Relaxed surfaces of Ir3Te4 (R-3m)

Miller indices refer to the conventional cell with roughly a = 3.9 Å, c = 36.4 Å. A slab's termination, or an adsorbate's site, needn't be the most stable one. Unless it was free, the lattice is the bulk crystal's, which may come from another functional.

A (0001) slab (Ir3Te4), relaxed in r2SCAN+rVV10 with the first 3 atoms held:
7
Lattice="3.9725 0 0 -1.9863 3.4403 0 0 0 23.5214" pbc="T T F"
Te 1.986 1.147 9.847
Te 0 0 12.528
Ir 0 2.294 13.922
Te 0 0 7.121
Ir 0 2.294 8.522
Ir 1.986 1.147 14.94
Te 0 0 16.376
